Relaxed structures from a DFT study of the reaction Cl* + H* → HCl(g) (recombinative desorption) at neighbouring atoms of two dimers in one row (Si-Cl and Si-H) on otherwise clean Si(001)-2×1, with one Ga atom in the nearest like top site that isn't bonded to the site

They can include metastable forms and reference structures, such as a clean host or a free molecule. Learned potentials proposed many of the starting structures, and made any amorphous part.

A slab (ClGaH33Si111, net moment 1 μB), relaxed in r2SCAN+rVV10 with the first 64 atoms held:
146
Lattice="15.3748 0 0 0 15.3748 0 0 0 22.5" pbc="T T F"
H 1.922 0.789 6
H 5.766 0.789 6
H 9.609 0.789 6
H 13.453 0.789 6
H 1.922 3.055 6
H 5.766 3.055 6
H 9.609 3.055 6
H 13.453 3.055 6
H 1.922 4.633 6
H 5.766 4.633 6
H 9.609 4.633 6
H 13.453 4.633 6
H 1.922 6.899 6
H 5.766 6.899 6
H 9.609 6.899 6
H 13.453 6.899 6
H 1.922 8.476 6
H 5.766 8.476 6
H 9.609 8.476 6
H 13.453 8.476 6
H 1.922 10.742 6
H 5.766 10.742 6
H 9.609 10.742 6
H 13.453 10.742 6
H 1.922 12.32 6
H 5.766 12.32 6
H 9.609 12.32 6
H 13.453 12.32 6
H 1.922 14.586 6
H 5.766 14.586 6
H 9.609 14.586 6
H 13.453 14.586 6
Si 1.922 1.922 6.968
Si 5.766 1.922 6.968
Si 9.609 1.922 6.968
Si 13.453 1.922 6.968
Si 1.922 5.766 6.968
Si 5.766 5.766 6.968
Si 9.609 5.766 6.968
Si 13.453 5.766 6.968
Si 1.922 9.609 6.968
Si 5.766 9.609 6.968
Si 9.609 9.609 6.968
Si 13.453 9.609 6.968
Si 1.922 13.453 6.968
Si 5.766 13.453 6.968
Si 9.609 13.453 6.968
Si 13.453 13.453 6.968
Si 0 1.922 8.327
Si 3.844 1.922 8.327
Si 7.687 1.922 8.327
Si 11.531 1.922 8.327
Si 0 5.766 8.327
Si 3.844 5.766 8.327
Si 7.687 5.766 8.327
Si 11.531 5.766 8.327
Si 0 9.609 8.327
Si 3.844 9.609 8.327
Si 7.687 9.609 8.327
Si 11.531 9.609 8.327
Si 0 13.453 8.327
Si 3.844 13.453 8.327
Si 7.687 13.453 8.327
Si 11.531 13.453 8.327
Si 3.866 -0.001 9.685
Si 7.637 0 9.694
Si 11.544 0 9.689
Si 15.317 -0.001 9.677
Si 3.91 3.84 9.678
Si 15.361 3.841 9.683
Si 7.686 3.854 9.708
Si 11.579 3.85 9.703
Si 3.859 7.688 9.676
Si 7.632 7.685 9.685
Si 11.549 7.686 9.683
Si 15.319 7.685 9.673
Si 3.897 11.533 9.672
Si 7.657 11.53 9.677
Si 11.586 11.528 9.678
Si 15.36 11.532 9.679
Si 1.894 0 10.937
Si 1.956 3.838 10.937
Si 1.893 7.685 10.935
Si 1.95 11.532 10.939
Si 9.625 11.548 10.928
Si 9.591 0.021 10.973
Si 9.644 3.876 11.019
Si 9.59 7.686 10.954
Si 5.74 0 11.143
Si 13.431 -0.001 11.126
Si 5.789 3.827 11.139
Si 13.485 3.825 11.136
Si 5.731 7.684 11.126
Si 13.435 7.671 11.121
Si 5.773 11.542 11.125
Si 13.48 11.533 11.123
Si 9.575 9.625 12.239
Si 1.922 1.918 12.269
Si 9.585 1.93 12.328
Si 1.92 5.763 12.258
Si 1.918 9.607 12.26
Si 9.574 13.448 12.27
Si 1.922 13.454 12.265
Si 9.59 5.837 12.379
Si 13.449 1.902 12.55
Si 5.73 5.76 12.519
Si 13.478 5.751 12.53
Si 5.728 9.616 12.513
Si 13.492 9.601 12.504
Si 5.767 13.451 12.549
Si 13.47 13.451 12.528
Si 5.778 1.91 12.563
Si 7.755 9.643 13.734
Si 11.452 9.608 13.702
Si 0.102 1.803 13.8
Si 7.775 1.811 13.849
Si 3.742 2.023 13.799
Si 11.441 2.018 13.833
Si 3.727 5.65 13.795
Si 7.698 5.766 13.817
Si 0.115 5.861 13.793
Si 0.112 9.492 13.8
Si 3.726 9.717 13.798
Si 3.738 13.346 13.797
Si 11.437 13.397 13.76
Si 7.797 13.491 13.796
Si 0.109 13.559 13.8
Si 11.523 5.542 13.87
Si 2.852 -0.001 14.536
Si 10.49 0.012 14.534
Si 0.991 3.829 14.533
Si 10.692 7.574 14.52
Si 2.851 7.682 14.528
Si 0.987 11.527 14.53
Ga 8.699 3.81 14.763
Si 8.344 7.707 14.903
Si 10.738 11.485 14.931
Si 8.343 11.535 14.979
Si 8.281 15.322 15.211
Si 3.214 3.836 15.258
Si 0.626 7.675 15.258
Si 3.209 11.532 15.255
Si 0.626 15.369 15.264
Si 11.068 3.787 15.364
H 7.839 11.498 16.381
Cl 7.862 7.804 16.921

A slab (ClGaH33Si111, net moment 1 μB), relaxed in r2SCAN+rVV10 with the first 64 atoms held:
146
Lattice="15.3748 0 0 0 15.3748 0 0 0 22.5" pbc="T T F"
H 1.922 0.789 6
H 5.766 0.789 6
H 9.609 0.789 6
H 13.453 0.789 6
H 1.922 3.055 6
H 5.766 3.055 6
H 9.609 3.055 6
H 13.453 3.055 6
H 1.922 4.633 6
H 5.766 4.633 6
H 9.609 4.633 6
H 13.453 4.633 6
H 1.922 6.899 6
H 5.766 6.899 6
H 9.609 6.899 6
H 13.453 6.899 6
H 1.922 8.476 6
H 5.766 8.476 6
H 9.609 8.476 6
H 13.453 8.476 6
H 1.922 10.742 6
H 5.766 10.742 6
H 9.609 10.742 6
H 13.453 10.742 6
H 1.922 12.32 6
H 5.766 12.32 6
H 9.609 12.32 6
H 13.453 12.32 6
H 1.922 14.586 6
H 5.766 14.586 6
H 9.609 14.586 6
H 13.453 14.586 6
Si 1.922 1.922 6.968
Si 5.766 1.922 6.968
Si 9.609 1.922 6.968
Si 13.453 1.922 6.968
Si 1.922 5.766 6.968
Si 5.766 5.766 6.968
Si 9.609 5.766 6.968
Si 13.453 5.766 6.968
Si 1.922 9.609 6.968
Si 5.766 9.609 6.968
Si 9.609 9.609 6.968
Si 13.453 9.609 6.968
Si 1.922 13.453 6.968
Si 5.766 13.453 6.968
Si 9.609 13.453 6.968
Si 13.453 13.453 6.968
Si 0 1.922 8.327
Si 3.844 1.922 8.327
Si 7.687 1.922 8.327
Si 11.531 1.922 8.327
Si 0 5.766 8.327
Si 3.844 5.766 8.327
Si 7.687 5.766 8.327
Si 11.531 5.766 8.327
Si 0 9.609 8.327
Si 3.844 9.609 8.327
Si 7.687 9.609 8.327
Si 11.531 9.609 8.327
Si 0 13.453 8.327
Si 3.844 13.453 8.327
Si 7.687 13.453 8.327
Si 11.531 13.453 8.327
Si 7.673 0.001 9.688
Si 11.576 0.002 9.696
Si 3.868 3.843 9.687
Si 7.643 3.846 9.694
Si 11.547 3.845 9.693
Si 15.318 3.842 9.675
Si 3.894 7.69 9.669
Si 7.67 7.686 9.689
Si 11.574 7.686 9.694
Si 15.356 7.689 9.68
Si 3.864 11.532 9.684
Si 7.636 11.528 9.685
Si 11.558 11.531 9.68
Si 15.32 11.533 9.676
Si 3.892 15.371 9.668
Si 15.352 15.373 9.681
Si 1.896 3.842 10.937
Si 1.948 7.688 10.936
Si 1.895 11.531 10.939
Si 9.597 11.521 10.942
Si 1.946 15.373 10.935
Si 9.624 0.013 10.984
Si 9.592 3.856 10.98
Si 9.622 7.681 10.98
Si 5.75 3.844 11.143
Si 13.44 3.836 11.131
Si 5.772 7.696 11.114
Si 13.479 7.692 11.129
Si 5.743 11.529 11.135
Si 13.44 11.539 11.129
Si 5.774 15.365 11.108
Si 13.478 15.37 11.137
Si 1.921 1.919 12.261
Si 9.632 1.944 12.325
Si 1.924 5.766 12.261
Si 9.604 5.769 12.33
Si 1.928 9.608 12.265
Si 9.615 9.613 12.284
Si 9.638 13.435 12.272
Si 1.922 13.454 12.264
Si 5.737 1.893 12.516
Si 13.464 1.912 12.539
Si 5.738 5.788 12.523
Si 13.485 5.768 12.52
Si 5.755 9.607 12.536
Si 13.48 9.618 12.526
Si 5.749 13.459 12.529
Si 13.456 13.451 12.547
Si 3.731 1.805 13.794
Si 7.724 1.881 13.804
Si 11.464 1.867 13.817
Si 0.11 2.024 13.794
Si 0.116 5.656 13.794
Si 11.488 5.743 13.789
Si 7.727 5.841 13.796
Si 3.732 5.882 13.796
Si 3.739 9.499 13.802
Si 7.79 9.638 13.765
Si 11.46 9.619 13.765
Si 0.115 9.719 13.798
Si 0.108 13.345 13.799
Si 7.782 13.388 13.765
Si 11.428 13.505 13.795
Si 3.735 13.564 13.8
Si 2.864 3.844 14.525
Si 0.993 7.687 14.53
Si 2.858 11.531 14.533
Si 8.778 15.336 14.513
Si 0.995 15.372 14.534
Ga 8.623 3.864 14.735
Si 10.825 7.686 14.908
Si 10.835 11.545 14.934
Si 11.008 3.82 15.025
Si 8.429 7.734 14.96
Si 8.442 11.517 15.008
Si 0.64 3.839 15.248
Si 10.979 15.366 15.203
Si 3.219 -0.001 15.266
Si 3.215 7.688 15.264
Si 0.635 11.532 15.258
H 7.89 11.537 16.391
Cl 7.705 7.757 16.912

A slab (GaH32Si111, net moment 1 μB), relaxed in r2SCAN+rVV10 with the first 64 atoms held:
144
Lattice="15.3748 0 0 0 15.3748 0 0 0 22.5" pbc="T T F"
H 1.922 0.789 6
H 5.766 0.789 6
H 9.609 0.789 6
H 13.453 0.789 6
H 1.922 3.055 6
H 5.766 3.055 6
H 9.609 3.055 6
H 13.453 3.055 6
H 1.922 4.633 6
H 5.766 4.633 6
H 9.609 4.633 6
H 13.453 4.633 6
H 1.922 6.899 6
H 5.766 6.899 6
H 9.609 6.899 6
H 13.453 6.899 6
H 1.922 8.476 6
H 5.766 8.476 6
H 9.609 8.476 6
H 13.453 8.476 6
H 1.922 10.742 6
H 5.766 10.742 6
H 9.609 10.742 6
H 13.453 10.742 6
H 1.922 12.32 6
H 5.766 12.32 6
H 9.609 12.32 6
H 13.453 12.32 6
H 1.922 14.586 6
H 5.766 14.586 6
H 9.609 14.586 6
H 13.453 14.586 6
Si 1.922 1.922 6.968
Si 5.766 1.922 6.968
Si 9.609 1.922 6.968
Si 13.453 1.922 6.968
Si 1.922 5.766 6.968
Si 5.766 5.766 6.968
Si 9.609 5.766 6.968
Si 13.453 5.766 6.968
Si 1.922 9.609 6.968
Si 5.766 9.609 6.968
Si 9.609 9.609 6.968
Si 13.453 9.609 6.968
Si 1.922 13.453 6.968
Si 5.766 13.453 6.968
Si 9.609 13.453 6.968
Si 13.453 13.453 6.968
Si 0 1.922 8.327
Si 3.844 1.922 8.327
Si 7.687 1.922 8.327
Si 11.531 1.922 8.327
Si 0 5.766 8.327
Si 3.844 5.766 8.327
Si 7.687 5.766 8.327
Si 11.531 5.766 8.327
Si 0 9.609 8.327
Si 3.844 9.609 8.327
Si 7.687 9.609 8.327
Si 11.531 9.609 8.327
Si 0 13.453 8.327
Si 3.844 13.453 8.327
Si 7.687 13.453 8.327
Si 11.531 13.453 8.327
Si 7.676 0 9.689
Si 11.585 0.002 9.69
Si 3.866 3.844 9.686
Si 7.64 3.844 9.69
Si 11.55 3.844 9.69
Si 15.313 3.844 9.679
Si 3.9 7.693 9.672
Si 7.676 7.687 9.689
Si 11.585 7.685 9.69
Si 15.358 7.69 9.68
Si 3.859 11.531 9.686
Si 7.62 11.531 9.68
Si 11.546 11.531 9.685
Si 15.311 11.531 9.68
Si 3.9 15.369 9.672
Si 15.358 15.372 9.68
Si 1.893 3.844 10.937
Si 1.951 7.69 10.935
Si 1.889 11.531 10.94
Si 9.573 11.531 10.938
Si 1.951 15.372 10.935
Si 9.635 0.014 10.971
Si 9.591 3.843 10.967
Si 9.635 7.674 10.972
Si 5.749 3.843 11.14
Si 13.434 3.844 11.14
Si 5.782 7.706 11.12
Si 13.484 7.692 11.132
Si 5.736 11.531 11.144
Si 13.427 11.531 11.137
Si 5.782 15.356 11.12
Si 13.484 15.37 11.132
Si 1.922 1.919 12.26
Si 9.638 1.938 12.318
Si 9.639 5.75 12.318
Si 1.922 5.768 12.26
Si 1.923 9.609 12.266
Si 9.608 9.615 12.277
Si 9.608 13.447 12.276
Si 1.923 13.453 12.266
Si 5.737 1.895 12.514
Si 13.466 1.909 12.535
Si 5.736 5.792 12.514
Si 13.466 5.778 12.536
Si 13.459 9.612 12.543
Si 13.459 13.45 12.544
Si 5.767 9.611 12.554
Si 5.767 13.451 12.554
Si 3.732 1.805 13.794
Si 7.728 1.869 13.791
Si 11.468 1.856 13.815
Si 0.11 2.025 13.792
Si 0.11 5.661 13.792
Si 7.727 5.817 13.79
Si 11.468 5.832 13.814
Si 3.732 5.884 13.794
Si 3.737 9.503 13.803
Si 11.436 9.516 13.802
Si 0.108 9.715 13.802
Si 7.79 9.75 13.821
Si 0.108 13.345 13.802
Si 7.791 13.312 13.82
Si 11.436 13.547 13.801
Si 3.737 13.56 13.803
Si 0.994 -0.001 14.535
Si 2.863 3.844 14.521
Si 0.994 7.687 14.535
Si 8.736 7.761 14.513
Si 2.851 11.531 14.536
Si 10.544 11.532 14.547
Si 8.738 15.301 14.513
Ga 8.676 3.843 14.714
Si 11.05 3.844 14.985
Si 10.948 0.003 15.236
Si 0.64 3.843 15.243
Si 10.947 7.685 15.234
Si 3.218 7.69 15.266
Si 0.628 11.53 15.26
Si 8.318 11.531 15.295
Si 3.218 15.373 15.265

A slab (GaH32Si111, net moment 1 μB), relaxed in r2SCAN+rVV10 with the first 64 atoms held:
144
Lattice="15.3748 0 0 0 15.3748 0 0 0 22.5" pbc="T T F"
H 1.922 0.789 6
H 5.766 0.789 6
H 9.609 0.789 6
H 13.453 0.789 6
H 1.922 3.055 6
H 5.766 3.055 6
H 9.609 3.055 6
H 13.453 3.055 6
H 1.922 4.633 6
H 5.766 4.633 6
H 9.609 4.633 6
H 13.453 4.633 6
H 1.922 6.899 6
H 5.766 6.899 6
H 9.609 6.899 6
H 13.453 6.899 6
H 1.922 8.476 6
H 5.766 8.476 6
H 9.609 8.476 6
H 13.453 8.476 6
H 1.922 10.742 6
H 5.766 10.742 6
H 9.609 10.742 6
H 13.453 10.742 6
H 1.922 12.32 6
H 5.766 12.32 6
H 9.609 12.32 6
H 13.453 12.32 6
H 1.922 14.586 6
H 5.766 14.586 6
H 9.609 14.586 6
H 13.453 14.586 6
Si 1.922 1.922 6.968
Si 5.766 1.922 6.968
Si 9.609 1.922 6.968
Si 13.453 1.922 6.968
Si 1.922 5.766 6.968
Si 5.766 5.766 6.968
Si 9.609 5.766 6.968
Si 13.453 5.766 6.968
Si 1.922 9.609 6.968
Si 5.766 9.609 6.968
Si 9.609 9.609 6.968
Si 13.453 9.609 6.968
Si 1.922 13.453 6.968
Si 5.766 13.453 6.968
Si 9.609 13.453 6.968
Si 13.453 13.453 6.968
Si 0 1.922 8.327
Si 3.844 1.922 8.327
Si 7.687 1.922 8.327
Si 11.531 1.922 8.327
Si 0 5.766 8.327
Si 3.844 5.766 8.327
Si 7.687 5.766 8.327
Si 11.531 5.766 8.327
Si 0 9.609 8.327
Si 3.844 9.609 8.327
Si 7.687 9.609 8.327
Si 11.531 9.609 8.327
Si 0 13.453 8.327
Si 3.844 13.453 8.327
Si 7.687 13.453 8.327
Si 11.531 13.453 8.327
Si 7.63 0.002 9.687
Si 11.544 0.001 9.688
Si 3.914 3.844 9.687
Si 7.671 3.844 9.692
Si 11.58 3.844 9.692
Si 15.358 3.844 9.683
Si 3.857 7.691 9.678
Si 7.63 7.685 9.687
Si 11.543 7.686 9.688
Si 15.315 7.691 9.675
Si 3.908 11.531 9.68
Si 7.671 11.531 9.684
Si 11.599 11.531 9.679
Si 15.36 11.531 9.686
Si 3.857 15.371 9.678
Si 15.315 15.372 9.675
Si 1.954 3.845 10.937
Si 1.891 7.69 10.936
Si 1.955 11.532 10.94
Si 9.644 11.531 10.933
Si 1.891 15.373 10.936
Si 9.583 0.014 10.962
Si 9.629 3.843 10.972
Si 9.583 7.673 10.962
Si 13.478 3.844 11.135
Si 5.728 7.694 11.128
Si 13.432 7.699 11.126
Si 5.792 11.531 11.138
Si 13.483 11.531 11.141
Si 5.728 15.368 11.128
Si 13.432 15.363 11.126
Si 5.798 3.843 11.156
Si 1.92 1.921 12.26
Si 9.567 1.929 12.316
Si 1.921 5.769 12.262
Si 9.567 5.757 12.316
Si 1.922 9.61 12.266
Si 9.613 9.613 12.265
Si 9.612 13.448 12.266
Si 1.922 13.455 12.267
Si 5.758 1.896 12.543
Si 13.477 1.907 12.524
Si 5.759 5.791 12.542
Si 13.477 5.781 12.524
Si 5.762 9.611 12.544
Si 13.455 9.61 12.549
Si 5.762 13.451 12.544
Si 13.455 13.452 12.548
Si 0.112 1.806 13.798
Si 7.744 1.758 13.83
Si 3.734 2.022 13.791
Si 11.47 1.966 13.786
Si 3.735 5.664 13.792
Si 11.469 5.723 13.787
Si 0.111 5.879 13.799
Si 7.744 5.928 13.831
Si 0.107 9.501 13.802
Si 7.792 9.525 13.794
Si 3.737 9.716 13.802
Si 11.428 9.725 13.804
Si 3.738 13.346 13.804
Si 11.428 13.338 13.803
Si 7.792 13.536 13.794
Si 0.107 13.56 13.803
Si 0.988 3.843 14.525
Si 2.848 7.688 14.535
Si 10.508 7.716 14.535
Si 0.992 11.53 14.535
Si 8.687 11.53 14.523
Si 10.51 15.348 14.534
Si 2.846 15.373 14.535
Ga 8.42 3.843 14.702
Si 10.837 3.844 15.026
Si 3.212 3.843 15.243
Si 0.624 7.689 15.266
Si 8.293 7.735 15.264
Si 3.215 11.53 15.26
Si 10.909 11.532 15.271
Si 8.295 15.326 15.264
Si 0.623 15.371 15.267
